Relaxed point defects in Sr9Sn3O2 (P-3m1)

Each is one defect in a periodic cell, named by the atoms that it adds and removes. Nearby atoms may have rearranged, and its site needn't be the most stable one. Unless it was free, the lattice is the bulk crystal's, which may come from another functional.

One Sn vacancy (O8Sn11Sr36, charge +2), loosely relaxed in r2SCAN:
55
Lattice="-7.3854 0 9.0531 -7.3854 0 -9.0531 0 -12.7919 0" pbc="T T T"
O -7.384 -8.532 -7.581
Sr -7.384 -10.663 -6.167
Sr -9.247 -7.452 -6.222
Sr -5.534 -7.437 -6.21
Sr -9.28 -1.11 -6.083
Sr -5.512 -1.129 -6.093
Sn -7.388 -4.31 -6.042
Sr -9.333 -11.788 -2.955
Sr -11.192 -8.587 -2.975
Sr -3.58 -8.584 -2.958
Sr -9.239 -5.194 -2.966
Sr -5.534 -5.205 -2.966
Sr -7.383 -2.169 -2.964
Sn -11.063 -2.141 -3.004
Sn -3.693 -2.146 -3.004
Sr -5.415 -11.813 -2.948
O -11.068 -10.652 -1.483
O -3.7 -10.656 -1.47
O -7.389 -4.257 -1.484
Sn -7.389 -12.744 -0.018
Sr -12.944 -9.611 -0.02
Sr -1.836 -9.619 -0.008
Sn -11.037 -6.419 -0.037
Sn -3.744 -6.415 -0.038
Sr -12.923 -3.219 0.002
Sr -9.235 -3.169 0.006
Sr -5.534 -3.178 0.008
Sr -1.839 -3.211 -0.004
Sr -11.11 -0.005 0.013
Sr -3.663 -0.009 0.024
Sn -0.01 -0.022 0.011
Sr -9.277 -9.639 0.091
Sr -5.496 -9.648 0.11
Sr -7.397 -6.334 0.061
O -7.389 -8.518 1.476
O -11.084 -2.129 1.481
O -3.696 -2.128 1.482
Sr -11.05 -4.201 2.942
Sr -3.725 -4.2 2.945
Sn -11.132 -10.63 3.037
Sr -7.392 -10.591 3.023
Sn -3.661 -10.635 3.032
Sr -9.182 -7.489 2.978
Sr -5.604 -7.468 2.98
Sn -7.381 -4.243 2.981
Sr -9.283 -1.061 2.974
Sr -5.516 -1.078 2.957
Sn -7.382 -8.524 6.043
Sr -9.25 -11.722 6.104
Sr -5.499 -11.731 6.101
Sr -9.175 -5.295 6.069
Sr -5.593 -5.29 6.07
Sr -7.389 -2.177 6.082
O -7.385 -4.272 7.559
Sr -7.381 -6.423 8.969

One interstitial Sr atom (O8Sn12Sr37, charge +2), loosely relaxed in r2SCAN:
57
Lattice="-7.3854 0 9.0531 -7.3854 0 -9.0531 0 -12.7919 0" pbc="T T T"
O -7.364 -8.532 -7.596
Sr -6.216 -1.523 -6.763
Sr -7.243 -10.594 -6.108
Sr -9.199 -7.591 -6.091
Sr -5.584 -7.372 -6.133
Sn -7.461 -4.377 -6.075
Sr -9.465 -0.996 -5.999
Sr -9.161 -5.332 -3.07
Sr -9.327 -11.705 -2.956
Sr -11.076 -8.552 -2.982
Sn -7.385 -8.524 -3.023
Sr -3.68 -8.539 -3.004
Sr -7.205 -2.18 -3.031
Sn -11.034 -2.098 -3.034
Sr -5.563 -5.343 -2.945
Sr -5.687 -11.442 -2.741
Sn -3.641 -2.349 -2.731
O -11.068 -10.656 -1.486
O -3.693 -10.615 -1.468
O -7.372 -4.27 -1.531
Sr -12.803 -3.358 -0.336
Sr -9.185 -3.297 -0.242
Sn -7.351 -12.773 -0.097
Sn -11.061 -6.322 -0.071
Sr -3.679 -0.045 -0.076
Sr -1.853 -9.58 0.039
Sr -12.901 -9.502 -0.042
Sr -9.205 -9.521 -0.039
Sr -7.337 -6.422 -0.043
Sn -3.672 -6.438 0.02
Sr -5.506 -3.244 0.042
Sr -11.085 -12.712 0.066
Sr -5.452 -9.555 0.11
Sr -1.822 -3.236 0.056
O -7.369 -8.513 1.463
O -3.69 -2.122 1.524
O -11.159 -1.868 1.808
Sr -8.738 -1.363 2.503
Sn -11.045 -10.269 2.899
Sr -9.172 -7.338 2.894
Sn -7.337 -4.295 2.941
Sr -3.664 -4.261 2.932
Sn -3.703 -10.687 3.028
Sr -7.499 -10.576 2.958
Sr -5.574 -7.529 2.965
Sr -11.077 -4.138 2.986
Sr -5.388 -1.056 3.021
Sr -11.335 -0.401 3.915
Sr -5.648 -5.342 5.926
Sn -7.371 -8.528 6.033
Sr -5.481 -11.695 6.087
Sr -9.206 -5.343 6.136
Sr -7.549 -2.157 6.055
Sr -9.172 -11.5 6.168
O -7.35 -4.279 7.516
Sn -7.462 -12.737 8.88
Sr -7.39 -6.41 9.018

One interstitial Sn atom (O8Sn13Sr36, charge -2), relaxed in r2SCAN:
57
Lattice="-7.3854 0 9.0531 -7.3854 0 -9.0531 0 -12.7919 0" pbc="T T T"
O -7.46 -8.514 -7.587
Sr -5.207 -7.903 -6.155
Sr -5.744 -1.356 -6.235
Sr -7.653 -10.66 -6.142
Sn -7.444 -4.25 -6.023
Sr -8.897 -7.34 -5.891
Sr -9.478 -1.021 -5.916
Sr -5.085 -11.572 -3.402
Sr -5.738 -5.274 -3.18
Sn -7.278 -8.48 -3.033
Sn -11.068 -2.182 -3.03
Sn -3.703 -2.103 -3.019
Sr -11.012 -8.506 -2.83
Sr -9.291 -5.116 -2.832
Sr -7.318 -2.024 -2.833
Sr -8.972 -11.468 -2.72
Sr -3.595 -8.331 -2.684
O -11.039 -10.683 -1.544
O -7.35 -4.231 -1.459
O -3.668 -10.593 -1.337
Sr -5.758 -9.754 -0.171
Sr -13.221 -9.736 -0.242
Sr -11.151 -0.213 -0.207
Sr -7.382 -6.498 -0.086
Sr -12.775 -3.362 -0.104
Sr -5.389 -3.334 -0.076
Sr -3.719 -0.009 -0.067
Sn -0.087 -0.119 -0.005
Sn -7.424 -12.778 0.089
Sr -14.694 -6.42 0.058
Sn -10.988 -6.406 0.06
Sn -3.618 -6.294 0.063
Sr -1.71 -3.11 0.134
Sr -2.094 -9.426 0.24
Sr -9.063 -3.161 0.209
Sr -9.554 -9.683 0.475
O -11.087 -2.251 1.419
O -7.221 -8.469 1.478
O -3.709 -2.122 1.482
Sn -11.995 -11.23 2.283
Sr -5.293 -7.518 2.783
Sr -5.692 -1.2 2.815
Sn -3.668 -10.637 3.023
Sr -11.015 -4.207 2.981
Sn -7.299 -4.203 3.019
Sr -3.664 -4.198 2.978
Sr -7.06 -10.513 3.051
Sr -8.808 -7.214 3.131
Sr -9.568 -0.655 3.078
Sn -10.084 -10.032 3.845
Sr -5.158 -11.795 5.881
Sr -5.697 -5.335 5.969
Sn -7.22 -8.373 6.107
Sr -7.411 -2.113 6.088
Sr -9.276 -5.135 6.252
Sr -8.938 -11.488 6.428
O -7.356 -4.244 7.598

One interstitial O atom (O9Sn12Sr36, charge -2), relaxed in r2SCAN:
57
Lattice="-7.3854 0 9.0531 -7.3854 0 -9.0531 0 -12.7919 0" pbc="T T T"
O -7.368 -8.529 -7.541
Sr -9.199 -1.057 -6.312
Sr -9.311 -7.603 -6.178
Sr -7.27 -10.558 -5.953
Sr -5.727 -7.328 -6.041
Sn -7.445 -4.221 -6.045
Sr -5.373 -1.003 -5.867
Sr -9.616 -11.941 -3.124
Sr -3.582 -8.628 -3.075
Sn -7.374 -8.404 -3.074
Sr -9.089 -5.339 -3.113
Sn -11.14 -2.23 -3.009
Sn -3.736 -2.17 -2.999
Sr -7.426 -2.175 -2.949
Sr -10.951 -8.555 -2.841
Sr -5.508 -5.282 -2.827
Sr -5.912 -11.428 -2.371
O -11.109 -10.706 -1.537
O -3.603 -10.541 -1.472
O -7.436 -4.345 -1.497
Sr -8.614 -9.935 -0.237
Sr -2.032 -3.037 -0.152
Sr -1.577 -9.792 -0.113
Sr -9.468 -3.377 -0.086
Sn -7.78 -0.533 -0.057
Sn -14.751 -12.789 -0.002
O -6.332 -10.848 -0.011
Sn -11.12 -6.395 0.033
Sr -0.075 -6.369 0
Sn -3.583 -6.14 -0.021
Sr -11.13 -0.037 -0.004
Sr -12.675 -9.513 0.136
Sr -5.09 -8.984 0.134
Sr -7.505 -6.346 0.06
Sr -5.726 -3.124 0.079
Sr -4.239 -12.506 0.184
Sr -13.107 -3.145 0.198
O -7.313 -8.399 1.509
O -11.189 -2.178 1.548
O -3.774 -2.069 1.503
Sr -7.07 -10.819 2.446
Sr -9.324 -7.729 2.802
Sr -9.187 -1.167 2.848
Sr -3.638 -4.273 2.894
Sn -11.07 -10.69 2.974
Sr -11.08 -4.229 3.015
Sn -3.649 -10.63 3.053
Sn -7.421 -4.275 3.05
Sr -5.426 -1.315 3.226
Sr -5.836 -7.407 3.264
Sr -9.57 -11.859 5.973
Sr -9.084 -5.335 6.008
Sr -5.754 -11.465 6.14
Sn -7.367 -8.463 6.132
Sr -5.49 -5.234 6.239
Sr -7.378 -2.152 6.151
O -7.398 -4.216 7.595

Sr in place of one Sn atom (O8Sn11Sr37, charge +2, atomic moments summing to 0.5 μB), relaxed in r2SCAN:
56
Lattice="-7.3854 0 9.0531 -7.3854 0 -9.0531 0 -12.7919 0" pbc="T T T"
O -7.399 -8.524 -7.754
Sr -5.53 -7.43 -6.366
Sr -7.381 -10.677 -6.308
Sr -9.231 -7.426 -6.348
Sr -9.306 -1.11 -6.056
Sr -5.515 -1.126 -6.089
Sn -7.38 -4.254 -6.048
Sr -7.317 -8.559 -3.185
Sr -3.484 -8.599 -2.951
Sn -11.098 -2.135 -3.004
Sn -3.66 -2.13 -3.006
Sr -5.334 -11.873 -2.926
Sr -9.404 -11.832 -2.898
Sr -11.214 -8.61 -2.948
Sr -9.222 -5.12 -2.935
Sr -5.524 -5.107 -2.93
Sr -7.4 -2.111 -2.909
O -3.651 -10.684 -1.467
O -11.172 -10.718 -1.449
O -7.387 -4.127 -1.444
Sr -12.975 -9.628 -0.083
Sr -1.836 -9.618 -0.051
Sn -11.034 -6.387 -0.058
Sn -3.727 -6.379 -0.055
Sn -7.398 -12.751 0.023
Sr -12.926 -3.231 -0.009
Sr -1.842 -3.219 -0.003
Sr -9.231 -3.116 0.026
Sr -5.543 -3.133 0.025
Sr -11.172 -0.01 0.039
Sr -3.62 -0.015 0.047
Sn -0.015 -0.046 -0.013
Sr -9.331 -9.657 0.11
Sr -5.465 -9.653 0.138
Sr -7.379 -6.274 0.078
O -7.383 -8.508 1.493
O -11.104 -2.131 1.497
O -3.689 -2.124 1.497
Sr -9.179 -7.478 2.938
Sr -11.077 -4.198 2.938
Sr -3.697 -4.2 2.942
Sn -11.145 -10.637 3.042
Sr -7.408 -10.584 3.018
Sn -3.661 -10.648 3.039
Sr -5.593 -7.484 2.965
Sn -7.388 -4.234 3.02
Sr -9.3 -1.051 2.989
Sr -5.524 -1.076 2.966
Sn -7.375 -8.524 5.994
Sr -9.183 -5.244 6.047
Sr -9.235 -11.756 6.12
Sr -5.515 -11.759 6.081
Sr -5.564 -5.263 6.067
Sr -7.375 -2.182 6.071
O -7.382 -4.271 7.528
Sr -7.4 -6.429 8.896

Sr in place of one Sn atom (O8Sn11Sr37, charge +4), relaxed in r2SCAN:
56
Lattice="-7.3854 0 9.0531 -7.3854 0 -9.0531 0 -12.7919 0" pbc="T T T"
O -7.391 -8.529 -7.632
Sr -9.306 -7.396 -6.389
Sr -5.474 -7.389 -6.392
Sr -7.377 -10.756 -6.338
Sr -5.503 -1.161 -6.081
Sr -9.297 -1.149 -6.071
Sn -7.381 -4.316 -6.044
Sr -7.324 -8.551 -3.277
Sr -11.275 -8.592 -2.963
Sr -9.27 -5.083 -2.977
Sr -5.494 -5.084 -2.963
Sn -11.095 -2.129 -3.011
Sn -3.665 -2.138 -3.018
Sr -9.411 -11.869 -2.926
Sr -5.333 -11.892 -2.928
Sr -3.46 -8.596 -2.94
Sr -7.386 -2.135 -2.915
O -11.096 -10.662 -1.472
O -3.67 -10.671 -1.468
O -7.389 -4.21 -1.487
Sr -12.951 -9.616 -0.054
Sn -11.014 -6.404 -0.076
Sn -3.77 -6.401 -0.078
Sn -7.402 -12.709 -0.008
Sr -1.83 -9.632 -0.034
Sr -12.926 -3.226 -0.009
Sr -1.845 -3.217 -0.011
Sr -9.236 -3.126 0.008
Sr -5.544 -3.135 0.009
Sr -11.151 -0.006 0.037
Sr -3.628 -0.012 0.049
Sr -7.397 -6.28 0.117
Sr -5.462 -9.652 0.183
Sr -9.322 -9.642 0.153
O -7.391 -8.51 1.532
O -11.09 -2.128 1.491
O -3.7 -2.127 1.49
Sr -11.033 -4.188 2.926
Sr -3.747 -4.193 2.921
Sr -9.173 -7.477 2.971
Sr -5.621 -7.468 2.984
Sn -7.384 -4.223 3.005
Sr -5.52 -1.056 2.961
Sr -9.29 -1.039 2.978
Sn -11.178 -10.61 3.072
Sr -7.398 -10.575 3.071
Sn -3.628 -10.627 3.068
Sn -7.372 -8.517 6.019
Sr -9.235 -11.758 6.135
Sr -5.506 -11.758 6.097
Sr -9.177 -5.244 6.056
Sr -5.588 -5.246 6.07
Sr -7.383 -2.18 6.062
O -7.389 -4.273 7.535
Sr -7.392 -6.424 8.916
Sn -7.394 -0.058 9.04

Sr in place of one Sn atom (O8Sn11Sr37, charge -2, atomic moments summing to 0.6 μB), relaxed in r2SCAN:
56
Lattice="-7.3854 0 9.0531 -7.3854 0 -9.0531 0 -12.7919 0" pbc="T T T"
O -7.394 -8.534 -7.761
Sr -9.222 -7.459 -6.29
Sr -5.548 -7.437 -6.294
Sr -7.406 -10.683 -6.189
Sn -7.403 -4.262 -6.066
Sr -9.276 -1.109 -6.063
Sr -5.499 -1.118 -6.075
Sr -7.392 -8.497 -3.157
Sr -3.575 -8.58 -2.956
Sr -5.555 -5.156 -2.97
Sn -11.099 -2.14 -3.003
Sn -3.654 -2.129 -2.989
Sr -9.351 -11.769 -2.934
Sr -5.441 -11.758 -2.947
Sr -11.215 -8.6 -2.917
Sr -9.234 -5.157 -2.925
Sr -7.389 -2.1 -2.909
O -11.17 -10.719 -1.446
O -3.59 -10.744 -1.441
O -7.391 -4.128 -1.431
Sr -12.968 -9.671 -0.03
Sr -1.831 -9.647 -0.036
Sn -11.074 -6.367 -0.025
Sn -3.701 -6.363 -0.039
Sr -12.916 -3.228 0.006
Sr -5.533 -3.172 0.015
Sr -1.825 -3.218 0.017
Sr -11.109 -0.022 0.019
Sn -7.4 -0.021 0.041
Sr -3.648 -0.022 0.012
Sr -9.28 -9.628 0.092
Sr -5.506 -9.629 0.063
Sr -7.39 -6.34 0.065
Sr -9.197 -3.159 0.053
O -11.08 -2.142 1.488
O -3.682 -2.142 1.489
O -7.374 -8.518 1.566
Sn -11.109 -10.67 3.013
Sn -3.71 -10.686 3.002
Sr -7.366 -10.607 2.998
Sr -9.186 -7.501 2.991
Sr -5.563 -7.508 2.963
Sr -11.061 -4.222 2.953
Sn -7.381 -4.22 3.012
Sr -3.68 -4.206 2.953
Sr -9.284 -1.069 2.982
Sr -5.504 -1.084 2.954
Sn -7.377 -8.543 6.013
Sr -5.5 -11.77 6.09
Sr -9.261 -11.728 6.094
Sr -9.215 -5.265 6.085
Sr -5.592 -5.264 6.051
Sr -7.39 -2.184 6.091
O -7.371 -4.271 7.548
Sr -7.37 -6.449 8.92
Sn -7.381 -0.043 9.035

Sr in place of one Sn atom (O8Sn11Sr37, charge -4), relaxed in r2SCAN:
56
Lattice="-7.3854 0 9.0531 -7.3854 0 -9.0531 0 -12.7919 0" pbc="T T T"
O -7.408 -8.4 -7.572
Sr -7.41 -10.545 -6.068
Sr -5.602 -7.453 -6.086
Sr -9.162 -7.446 -6.051
Sn -7.4 -4.306 -6.037
Sr -9.363 -1.151 -5.972
Sr -5.391 -1.161 -6.001
Sn -11.044 -2.195 -3.067
Sr -5.512 -11.66 -3.022
Sr -9.254 -11.628 -2.994
Sr -11.056 -8.547 -2.984
Sn -7.389 -8.505 -3.01
Sr -3.736 -8.535 -2.977
Sr -9.196 -5.271 -2.983
Sr -5.605 -5.246 -3.004
Sn -3.713 -2.183 -3.038
Sr -7.391 -2.148 -2.955
O -11.012 -10.635 -1.474
O -3.811 -10.603 -1.484
O -7.398 -4.256 -1.452
Sn -7.383 -12.789 -0.009
Sr -3.864 -12.768 0.031
Sr -9.232 -9.584 0.007
Sr -5.587 -9.568 -0.033
Sr -12.874 -9.485 -0.016
Sr -1.949 -9.449 0.001
Sn -11.039 -6.404 0.003
Sr -7.379 -6.392 -0.01
Sn -3.729 -6.381 -0.017
Sr -12.826 -3.336 -0.021
Sr -1.895 -3.297 0
Sr -9.185 -3.214 0.024
Sr -5.539 -3.218 -0.023
Sr -10.896 -0.015 -0.043
Sr -0.008 0 -0.004
O -7.383 -8.527 1.435
O -10.969 -2.186 1.468
O -3.763 -2.156 1.455
Sr -7.38 -10.636 2.936
Sn -11.06 -10.607 3.02
Sn -3.732 -10.596 3.049
Sr -9.17 -7.543 3
Sr -5.579 -7.521 2.964
Sr -11.03 -4.254 2.957
Sn -7.383 -4.283 2.992
Sr -3.718 -4.241 2.965
Sr -5.516 -1.16 2.979
Sr -9.26 -1.128 2.996
Sr -5.411 -11.637 5.949
Sr -9.382 -11.625 5.988
Sn -7.372 -8.48 6.018
Sr -5.612 -5.351 6.039
Sr -9.169 -5.343 6.07
Sr -7.356 -2.241 6.056
O -7.367 -4.386 7.555
Sr -7.387 -6.395 9.042

Sr in place of one Sn atom (O8Sn11Sr37, charge +3, atomic moments summing to 0.2 μB), loosely relaxed in r2SCAN:
56
Lattice="-7.3854 0 9.0531 -7.3854 0 -9.0531 0 -12.7919 0" pbc="T T T"
O -7.4 -8.528 -7.635
Sr -9.305 -7.386 -6.384
Sr -5.467 -7.384 -6.402
Sr -7.384 -10.771 -6.348
Sn -7.368 -4.302 -6.056
Sr -5.51 -1.159 -6.077
Sr -9.311 -1.13 -6.057
Sr -7.323 -8.532 -3.276
Sr -9.215 -5.09 -2.964
Sn -11.096 -2.136 -3.008
Sn -3.659 -2.13 -3.009
Sr -5.332 -11.887 -2.926
Sr -9.407 -11.815 -2.905
Sr -11.238 -8.613 -2.944
Sr -3.455 -8.57 -2.921
Sr -5.527 -5.084 -2.94
Sr -7.393 -2.096 -2.899
O -3.666 -10.67 -1.468
O -7.386 -4.153 -1.459
O -11.172 -10.712 -1.445
Sr -12.986 -9.629 -0.068
Sn -11.01 -6.402 -0.08
Sn -3.721 -6.385 -0.059
Sn -7.398 -12.741 0.014
Sr -1.839 -9.632 -0.025
Sr -12.932 -3.228 -0.011
Sr -1.843 -3.215 -0.01
Sr -9.23 -3.116 0.028
Sr -5.547 -3.131 0.028
Sn -0.016 -0.052 -0.008
Sr -11.163 -0.027 0.03
Sr -3.645 -0.021 0.046
Sr -9.317 -9.669 0.104
Sr -7.37 -6.285 0.07
Sr -5.469 -9.656 0.153
O -7.381 -8.506 1.495
O -11.102 -2.141 1.499
O -3.695 -2.129 1.495
Sr -11.033 -4.191 2.944
Sr -3.736 -4.198 2.931
Sr -7.396 -10.574 3.035
Sn -3.638 -10.632 3.044
Sr -9.159 -7.479 2.951
Sr -5.61 -7.481 2.978
Sn -7.385 -4.24 3.011
Sr -9.295 -1.053 2.978
Sr -5.522 -1.071 2.961
Sn -11.187 -10.604 3.066
Sn -7.377 -8.522 6.018
Sr -9.17 -5.24 6.043
Sr -5.517 -11.755 6.084
Sr -9.232 -11.746 6.13
Sr -5.578 -5.261 6.063
Sr -7.372 -2.178 6.077
O -7.383 -4.278 7.531
Sr -7.407 -6.431 8.918

Sr in place of one Sn atom (O8Sn11Sr37, charge +1, atomic moments summing to 0.2 μB), relaxed in r2SCAN:
56
Lattice="-7.3854 0 9.0531 -7.3854 0 -9.0531 0 -12.7919 0" pbc="T T T"
O -7.397 -8.518 -7.752
Sr -7.39 -10.674 -6.294
Sr -9.222 -7.427 -6.322
Sr -5.546 -7.402 -6.301
Sn -7.391 -4.222 -6.07
Sr -9.29 -1.117 -6.075
Sr -5.504 -1.143 -6.086
Sr -7.404 -8.609 -3.168
Sr -3.615 -8.547 -2.958
Sr -5.54 -5.142 -2.983
Sn -11.091 -2.149 -3.007
Sn -3.674 -2.117 -3.007
Sr -9.41 -11.834 -2.91
Sr -5.38 -11.823 -2.903
Sr -11.211 -8.63 -2.948
Sr -9.212 -5.158 -2.941
Sr -7.386 -2.136 -2.91
O -3.631 -10.693 -1.457
O -11.178 -10.734 -1.44
O -7.384 -4.144 -1.449
Sr -12.947 -9.609 -0.051
Sr -1.812 -9.606 -0.091
Sn -7.402 -12.772 0.018
Sn -11.046 -6.393 -0.041
Sn -3.705 -6.364 -0.029
Sr -12.921 -3.223 -0.005
Sr -1.831 -3.219 -0.001
Sr -9.22 -3.126 0.023
Sr -5.526 -3.136 -0.004
Sr -11.157 -0.009 0.046
Sr -3.609 -0.005 0.038
Sr -9.296 -9.654 0.097
Sr -5.444 -9.638 0.139
Sr -7.368 -6.29 0.088
O -7.368 -8.513 1.508
O -11.096 -2.134 1.495
O -3.679 -2.12 1.487
Sr -11.043 -4.215 2.937
Sr -3.702 -4.189 2.924
Sr -5.517 -1.067 2.946
Sn -3.667 -10.657 3.039
Sn -11.13 -10.648 3.023
Sr -7.393 -10.587 3.016
Sr -9.192 -7.494 2.954
Sr -5.603 -7.478 2.973
Sn -7.37 -4.22 3.011
Sr -9.291 -1.057 2.982
Sn -7.383 -8.533 6
Sr -5.532 -11.76 6.103
Sr -9.26 -11.71 6.086
Sr -9.189 -5.253 6.051
Sr -5.579 -5.246 6.055
Sr -7.39 -2.177 6.073
O -7.37 -4.262 7.535
Sr -7.377 -6.425 8.909
Sn -7.391 -0.04 9.043

Sr in place of one Sn atom (O8Sn11Sr37, charge -1, atomic moments summing to 0.3 μB), relaxed in r2SCAN:
56
Lattice="-7.3854 0 9.0531 -7.3854 0 -9.0531 0 -12.7919 0" pbc="T T T"
O -7.395 -8.538 -7.772
Sr -9.215 -7.474 -6.308
Sr -5.554 -7.443 -6.28
Sr -7.399 -10.67 -6.209
Sn -7.393 -4.252 -6.081
Sr -9.268 -1.124 -6.069
Sr -5.506 -1.127 -6.08
Sr -7.436 -8.47 -3.147
Sr -5.42 -11.763 -2.954
Sr -3.608 -8.59 -2.968
Sr -5.554 -5.134 -2.968
Sn -11.101 -2.149 -2.992
Sn -3.654 -2.129 -2.989
Sr -9.376 -11.79 -2.947
Sr -11.218 -8.633 -2.922
Sr -9.221 -5.122 -2.919
Sr -7.375 -2.091 -2.894
O -11.182 -10.739 -1.441
O -3.585 -10.742 -1.446
O -7.387 -4.118 -1.426
Sr -1.816 -9.649 -0.063
Sr -12.956 -9.659 -0.026
Sn -11.076 -6.377 -0.019
Sn -3.701 -6.363 -0.024
Sr -12.917 -3.224 -0.004
Sr -5.529 -3.157 0.012
Sr -1.821 -3.224 0.01
Sr -11.111 -0.017 0.035
Sn -7.402 -0.004 0.033
Sr -3.647 -0.005 0.025
Sr -9.275 -9.636 0.094
Sr -5.504 -9.623 0.06
Sr -7.385 -6.33 0.072
Sr -9.196 -3.141 0.052
O -11.086 -2.147 1.492
O -3.675 -2.143 1.488
O -7.373 -8.518 1.578
Sr -3.682 -4.208 2.935
Sn -11.094 -10.672 2.995
Sn -3.706 -10.676 3.006
Sr -7.371 -10.607 3.003
Sr -9.179 -7.501 2.99
Sr -5.588 -7.503 2.968
Sr -11.059 -4.226 2.951
Sn -7.367 -4.237 3.017
Sr -9.294 -1.073 2.986
Sr -5.494 -1.084 2.955
Sn -7.375 -8.542 6.016
Sr -5.523 -11.778 6.112
Sr -9.261 -11.743 6.098
Sr -9.212 -5.278 6.082
Sr -5.588 -5.268 6.059
Sr -7.39 -2.191 6.083
O -7.368 -4.274 7.541
Sr -7.367 -6.438 8.93
Sn -7.38 -0.046 9.047

Sr in place of one O atom (O7Sn12Sr37, charge +2), relaxed in r2SCAN:
56
Lattice="-7.3854 0 9.0531 -7.3854 0 -9.0531 0 -12.7919 0" pbc="T T T"
Sn -7.377 -0.054 -9.021
Sr -5.556 -1.176 -6.083
Sr -9.106 -7.35 -6.028
Sr -9.355 -1.102 -6.008
Sr -7.382 -10.766 -5.94
Sr -5.308 -7.793 -5.93
Sn -7.401 -4.158 -5.834
Sr -5.406 -11.811 -2.986
Sr -10.96 -8.644 -3.02
Sn -7.359 -8.561 -2.976
Sr -5.632 -5.363 -2.963
Sn -11.045 -2.173 -3
Sn -3.75 -2.054 -2.988
Sr -3.856 -8.684 -2.877
Sr -9.232 -5.278 -2.852
Sr -7.38 -2.188 -2.913
Sr -9.14 -11.71 -2.792
O -11.021 -10.664 -1.437
O -3.724 -10.739 -1.426
Sr -1.205 -6.965 -1.363
O -7.366 -4.279 -1.444
Sr -13.02 -9.66 -0.212
Sr -12.721 -2.898 -0.175
Sr -5.684 -9.716 -0.021
Sr -5.5 -3.317 -0.009
Sr -3.747 -0.159 -0.036
Sn -7.376 -0.048 0.034
Sr -10.989 -12.672 0.14
Sr -9.337 -9.475 0.124
Sn -10.944 -6.382 0.051
Sr -7.404 -6.425 0.081
Sn -3.912 -6.433 0.115
Sr -1.823 -3.271 0.09
Sr -9.119 -3.141 0.068
Sr -2.089 -9.923 0.262
Sr -14.069 -5.843 0.632
O -7.402 -8.588 1.515
O -3.695 -2.22 1.489
O -11.073 -2.119 1.473
Sr -11.161 -4.29 2.793
Sr -7.387 -10.761 2.914
Sr -5.48 -7.67 2.941
Sr -5.568 -1.188 2.896
Sn -7.391 -4.249 3.015
Sr -3.759 -4.249 3.026
Sn -3.668 -10.765 3.051
Sn -11.056 -10.727 3.085
Sr -9.352 -1.128 3.097
Sr -8.999 -7.532 3.197
Sr -9.316 -4.668 5.721
Sn -7.1 -8.882 5.783
Sr -5.292 -11.815 5.983
Sr -5.637 -5.403 6.07
Sr -7.282 -2.044 6.139
Sr -9.156 -11.63 6.156
O -7.501 -4.591 7.614

Sr in place of one O atom (O7Sn12Sr37, charge -2), relaxed in r2SCAN:
56
Lattice="-7.3854 0 9.0531 -7.3854 0 -9.0531 0 -12.7919 0" pbc="T T T"
Sr -7.392 -8.526 -7.594
Sr -9.151 -1.173 -6.219
Sr -9.541 -7.497 -6.128
Sn -7.388 -4.175 -6.067
Sr -5.367 -0.987 -6.018
Sr -7.394 -10.75 -5.924
Sr -5.657 -7.294 -5.782
Sr -9.475 -11.805 -3.137
Sr -9.014 -5.365 -3.106
Sr -3.687 -8.573 -2.967
Sr -7.368 -2.16 -2.99
Sn -11.06 -2.144 -3.024
Sn -3.694 -2.148 -3.034
Sr -11.058 -8.572 -2.943
Sn -7.335 -8.522 -2.912
Sr -5.686 -11.587 -2.806
Sr -5.418 -5.197 -2.834
O -11.015 -10.696 -1.513
O -3.749 -10.706 -1.496
O -7.38 -4.25 -1.502
Sr -1.767 -9.828 -0.28
Sr -9.011 -9.72 -0.148
Sn -11.068 -6.366 -0.055
Sr -9.334 -3.298 -0.105
Sr -1.969 -3.255 -0.128
Sr -7.358 -6.404 -0.03
Sn -3.725 -6.343 -0.024
Sr -11.018 -0.034 -0.02
Sn -7.375 -0.036 0.005
Sr -3.703 -0.029 -0.017
Sr -12.566 -9.603 0.105
Sr -13.036 -3.091 0.051
Sr -5.671 -3.117 0.076
Sr -5.377 -9.491 0.15
O -11.075 -2.138 1.447
O -3.703 -2.128 1.442
O -7.385 -8.534 1.475
Sr -9.375 -7.583 2.762
Sr -9.144 -1.19 2.84
Sr -11.142 -4.193 2.944
Sr -3.72 -4.225 2.913
Sn -11 -10.719 2.99
Sn -3.756 -10.691 3.038
Sr -7.395 -10.617 2.984
Sn -7.405 -4.256 2.969
Sr -5.784 -7.406 3.118
Sr -5.365 -1.008 3.062
Sr -9.476 -11.825 5.916
Sr -9.024 -5.373 5.897
Sn -7.394 -8.518 6.029
Sr -7.393 -2.157 6.07
Sr -5.658 -11.61 6.221
Sr -5.414 -5.195 6.181
O -7.366 -4.194 7.499
Sr -7.395 -6.243 8.924
Sn -7.39 -0.049 9.022
